Relaxed structures from a DFT study of N on Si's site next to Te on Si's site in Si (Fd-3m)

They can include metastable forms, forms that only their symmetry keeps from distorting, and reference structures, such as a clean host or a free molecule. Many lattices were held, and may come from another functional. Learned potentials proposed many of the starting structures, and made any amorphous part.

A supercell with the defect (1 N, 62 Si and 1 Te atoms, charge +1), relaxed in r2SCAN:
64
Lattice="10.8884 0 0 0 0 10.8885 0 -10.8885 0" pbc="T T T"
Si 3.519 -1.924 0.315
Si 0.681 -10.207 0.673
Te 6.119 -10.216 0.699
Si 3.405 -7.498 0.674
Si 8.917 -7.416 0.72
Si 6.125 -4.763 0.673
Si 0.697 -4.747 0.674
Si 8.835 -2.039 0.674
Si 4.77 -3.299 1.896
Si 2.145 -0.675 1.896
Si 10.251 -8.831 2.049
Si 2.049 -6.119 2.024
Si 7.502 -6.082 2.049
Si 10.214 -3.395 2.024
Si 4.713 -8.694 2.216
Si 7.64 -0.732 2.218
Si 3.418 -4.718 3.333
Si 0.726 -2.027 3.334
Si 3.395 -10.236 3.4
Si 0.707 -7.472 3.416
Si 8.86 -4.737 3.417
Si 6.096 -2.049 3.401
Si 8.922 -10.149 3.48
Si 6.184 -7.412 3.479
Si 2.026 -3.419 4.712
Si 2.047 -8.862 4.768
Si 7.503 -8.829 4.815
Si 4.751 -6.092 4.786
Si 10.208 -6.125 4.762
Si 7.47 -3.398 4.769
Si 4.755 -0.689 4.773
Si 10.241 -0.694 4.787
Si 0.693 -10.215 6.145
Si 6.121 -10.212 6.129
Si 0.674 -4.771 6.114
Si 6.117 -4.751 6.145
Si 3.365 -2.078 6.089
Si 3.413 -7.55 6.165
Si 8.865 -7.468 6.162
Si 8.783 -2.031 6.166
Si 10.218 -8.858 7.499
Si 2.025 -6.168 7.466
Si 7.474 -6.115 7.499
Si 4.705 -3.421 7.474
Si 10.165 -3.419 7.465
Si 2.022 -0.739 7.474
Si 4.751 -8.977 7.577
Si 7.355 -0.693 7.577
Si 8.836 -10.232 8.841
Si 6.1 -7.497 8.841
Si 3.368 -4.81 8.824
Si 0.634 -2.076 8.824
Si 3.504 -10.576 8.946
Si 0.733 -7.549 8.863
Si 8.784 -4.711 8.864
Si 5.755 -1.939 8.947
N 4.35 -1.093 9.766
Si 7.634 -8.698 10.148
Si 2.15 -8.981 10.206
Si 4.761 -6.126 10.205
Si 10.24 -6.093 10.188
Si 2.029 -3.414 10.162
Si 7.352 -3.293 10.206
Si 10.206 -0.683 10.205

A supercell with the defect (1 N, 62 Si and 1 Te atoms, charge +1), relaxed in HSE06:
64
Lattice="10.8884 0 0 0 0 10.8885 0 -10.8885 0" pbc="T T T"
Si 3.522 -1.922 0.311
Si 0.681 -10.209 0.674
Te 6.125 -10.21 0.706
Si 3.405 -7.5 0.672
Si 8.917 -7.415 0.721
Si 6.124 -4.763 0.674
Si 0.698 -4.746 0.673
Si 8.833 -2.04 0.672
Si 4.769 -3.299 1.894
Si 2.146 -0.676 1.894
Si 10.251 -8.831 2.049
Si 2.05 -6.12 2.022
Si 7.502 -6.082 2.049
Si 10.213 -3.395 2.022
Si 4.714 -8.695 2.215
Si 7.639 -0.731 2.216
Si 3.418 -4.718 3.332
Si 0.726 -2.027 3.333
Si 3.395 -10.237 3.399
Si 0.707 -7.473 3.416
Si 8.86 -4.737 3.416
Si 6.095 -2.049 3.399
Si 8.923 -10.149 3.481
Si 6.183 -7.411 3.48
Si 2.025 -3.419 4.711
Si 2.047 -8.863 4.767
Si 7.503 -8.829 4.814
Si 4.75 -6.09 4.788
Si 10.208 -6.125 4.762
Si 7.47 -3.397 4.768
Si 4.755 -0.689 4.773
Si 10.242 -0.694 4.788
Si 0.695 -10.215 6.146
Si 6.121 -10.212 6.129
Si 0.673 -4.772 6.114
Si 6.117 -4.749 6.146
Si 3.365 -2.079 6.088
Si 3.413 -7.551 6.166
Si 8.864 -7.468 6.162
Si 8.781 -2.03 6.166
Si 10.217 -8.859 7.498
Si 2.025 -6.169 7.465
Si 7.473 -6.115 7.499
Si 4.705 -3.42 7.475
Si 10.164 -3.42 7.465
Si 2.024 -0.739 7.475
Si 4.751 -8.979 7.577
Si 7.354 -0.693 7.578
Si 8.834 -10.233 8.842
Si 6.099 -7.498 8.842
Si 3.367 -4.811 8.823
Si 0.633 -2.077 8.823
Si 3.508 -10.581 8.95
Si 0.732 -7.55 8.864
Si 8.782 -4.712 8.864
Si 5.751 -1.935 8.95
N 4.357 -1.086 9.774
Si 7.634 -8.699 10.15
Si 2.15 -8.983 10.206
Si 4.76 -6.126 10.204
Si 10.241 -6.092 10.188
Si 2.032 -3.412 10.16
Si 7.349 -3.294 10.206
Si 10.207 -0.684 10.204

A supercell with the defect (1 N, 62 Si and 1 Te atoms, charge +1), relaxed in PBEsol:
64
Lattice="10.8884 0 0 0 0 10.8885 0 -10.8885 0" pbc="T T T"
Si 3.526 -1.918 0.313
Si 0.683 -10.206 0.669
Te 6.096 -10.24 0.689
Si 3.409 -7.501 0.677
Si 8.917 -7.415 0.723
Si 6.128 -4.761 0.668
Si 0.696 -4.749 0.675
Si 8.832 -2.036 0.678
Si 4.771 -3.294 1.888
Si 2.151 -0.675 1.888
Si 10.255 -8.829 2.048
Si 2.051 -6.12 2.024
Si 7.504 -6.077 2.048
Si 10.213 -3.394 2.023
Si 4.716 -8.695 2.223
Si 7.64 -0.729 2.226
Si 3.421 -4.714 3.327
Si 0.73 -2.023 3.327
Si 3.393 -10.24 3.4
Si 0.709 -7.471 3.418
Si 8.861 -4.734 3.418
Si 6.092 -2.05 3.4
Si 8.925 -10.14 3.482
Si 6.192 -7.408 3.481
Si 2.026 -3.418 4.708
Si 2.047 -8.864 4.768
Si 7.506 -8.826 4.821
Si 4.748 -6.091 4.783
Si 10.207 -6.126 4.763
Si 7.469 -3.396 4.769
Si 4.752 -0.692 4.777
Si 10.242 -0.697 4.783
Si 0.691 -10.215 6.146
Si 6.121 -10.212 6.128
Si 0.675 -4.769 6.112
Si 6.118 -4.753 6.146
Si 3.363 -2.081 6.092
Si 3.416 -7.551 6.164
Si 8.868 -7.464 6.17
Si 8.781 -2.028 6.165
Si 10.218 -8.86 7.504
Si 2.023 -6.17 7.463
Si 7.473 -6.115 7.505
Si 4.704 -3.425 7.477
Si 10.163 -3.421 7.463
Si 2.019 -0.74 7.477
Si 4.746 -8.978 7.578
Si 7.354 -0.698 7.578
Si 8.831 -10.235 8.842
Si 6.097 -7.501 8.842
Si 3.365 -4.813 8.826
Si 0.63 -2.078 8.826
Si 3.505 -10.574 8.944
Si 0.737 -7.551 8.866
Si 8.781 -4.707 8.866
Si 5.757 -1.938 8.945
N 4.355 -1.088 9.761
Si 2.16 -8.982 10.203
Si 7.629 -8.703 10.153
Si 4.76 -6.127 10.205
Si 10.24 -6.093 10.183
Si 2.031 -3.413 10.165
Si 7.351 -3.283 10.203
Si 10.205 -0.683 10.205

A supercell with the defect (1 N, 62 Si and 1 Te atoms, charge +1), relaxed in RPBE:
64
Lattice="10.8884 0 0 0 0 10.8885 0 -10.8885 0" pbc="T T T"
Si 3.519 -1.925 0.321
Si 0.683 -10.206 0.671
Te 6.103 -10.233 0.692
Si 3.407 -7.499 0.674
Si 8.917 -7.416 0.722
Si 6.127 -4.761 0.67
Si 0.695 -4.75 0.675
Si 8.834 -2.038 0.675
Si 4.768 -3.298 1.894
Si 2.146 -0.676 1.895
Si 10.253 -8.83 2.048
Si 2.05 -6.12 2.024
Si 7.503 -6.079 2.049
Si 10.214 -3.395 2.024
Si 4.713 -8.693 2.221
Si 7.641 -0.732 2.223
Si 3.421 -4.717 3.33
Si 0.728 -2.023 3.33
Si 3.394 -10.239 3.401
Si 0.709 -7.472 3.417
Si 8.861 -4.735 3.418
Si 6.093 -2.05 3.401
Si 8.924 -10.144 3.481
Si 6.189 -7.409 3.48
Si 2.026 -3.418 4.709
Si 2.047 -8.863 4.768
Si 7.505 -8.828 4.819
Si 4.748 -6.092 4.785
Si 10.207 -6.125 4.763
Si 7.469 -3.397 4.769
Si 4.754 -0.69 4.775
Si 10.241 -0.697 4.786
Si 0.691 -10.214 6.145
Si 6.121 -10.212 6.129
Si 0.675 -4.769 6.113
Si 6.118 -4.753 6.145
Si 3.365 -2.079 6.09
Si 3.415 -7.55 6.164
Si 8.867 -7.466 6.167
Si 8.782 -2.029 6.164
Si 10.217 -8.859 7.502
Si 2.024 -6.169 7.464
Si 7.473 -6.115 7.503
Si 4.706 -3.424 7.474
Si 10.164 -3.42 7.464
Si 2.019 -0.739 7.474
Si 4.747 -8.976 7.576
Si 7.357 -0.697 7.577
Si 8.834 -10.234 8.842
Si 6.097 -7.499 8.842
Si 3.367 -4.811 8.825
Si 0.632 -2.077 8.825
Si 3.501 -10.567 8.941
Si 0.734 -7.549 8.866
Si 8.783 -4.71 8.866
Si 5.764 -1.942 8.942
N 4.357 -1.086 9.767
Si 7.631 -8.701 10.15
Si 2.154 -8.979 10.203
Si 4.761 -6.126 10.205
Si 10.239 -6.093 10.184
Si 2.028 -3.415 10.164
Si 7.354 -3.29 10.203
Si 10.206 -0.683 10.205
